Relaxed surfaces of Mg2ZnTe3 (Cmc21)

Miller indices refer to the conventional cell with roughly a = 13.4 Å, b = 7.8 Å, c = 7.3 Å. A slab's termination, or an adsorbate's site, needn't be the most stable one. Unless it was free, the lattice is the bulk crystal's, which may come from another functional.

A (100) slab (16 Mg, 24 Te and 8 Zn atoms), relaxed in r2SCAN+rVV10:
48
Lattice="7.2985 0 0 0 15.4842 0 0 0 27.7505" pbc="T T F"
Te 4.615 1.299 7.062
Te 0.966 14.186 7.062
Zn 7.008 0.793 7.8
Zn 3.358 14.691 7.8
Te 4.445 5.375 9.094
Te 0.795 10.109 9.094
Te 0.954 2.518 9.331
Mg 3.796 2.701 9.32
Mg 0.147 12.783 9.32
Te 4.603 12.966 9.331
Mg 6.952 4.877 9.877
Mg 3.302 10.607 9.877
Mg 3.724 6.356 11.557
Mg 0.075 9.129 11.557
Mg 0.112 1.263 11.697
Te 4.612 1.392 11.7
Te 0.923 6.441 11.732
Te 4.573 9.043 11.732
Te 0.962 14.093 11.7
Mg 3.762 14.221 11.697
Zn 3.757 2.639 13.875
Te 1.09 2.699 13.875
Te 4.703 5.101 13.875
Zn 0.061 5.156 13.875
Zn 3.71 10.328 13.875
Te 1.053 10.383 13.875
Zn 0.107 12.845 13.875
Te 4.739 12.785 13.875
Te 0.923 6.441 16.018
Te 4.573 9.043 16.018
Mg 0.112 1.263 16.053
Te 4.612 1.392 16.051
Te 0.962 14.093 16.051
Mg 3.762 14.221 16.053
Mg 3.724 6.356 16.194
Mg 0.075 9.129 16.194
Mg 6.952 4.877 17.873
Mg 3.302 10.607 17.873
Te 0.954 2.518 18.42
Mg 3.796 2.701 18.431
Mg 0.147 12.783 18.431
Te 4.603 12.966 18.42
Te 4.445 5.375 18.656
Te 0.795 10.109 18.656
Zn 7.008 0.793 19.95
Zn 3.358 14.691 19.95
Te 4.615 1.299 20.688
Te 0.966 14.186 20.688
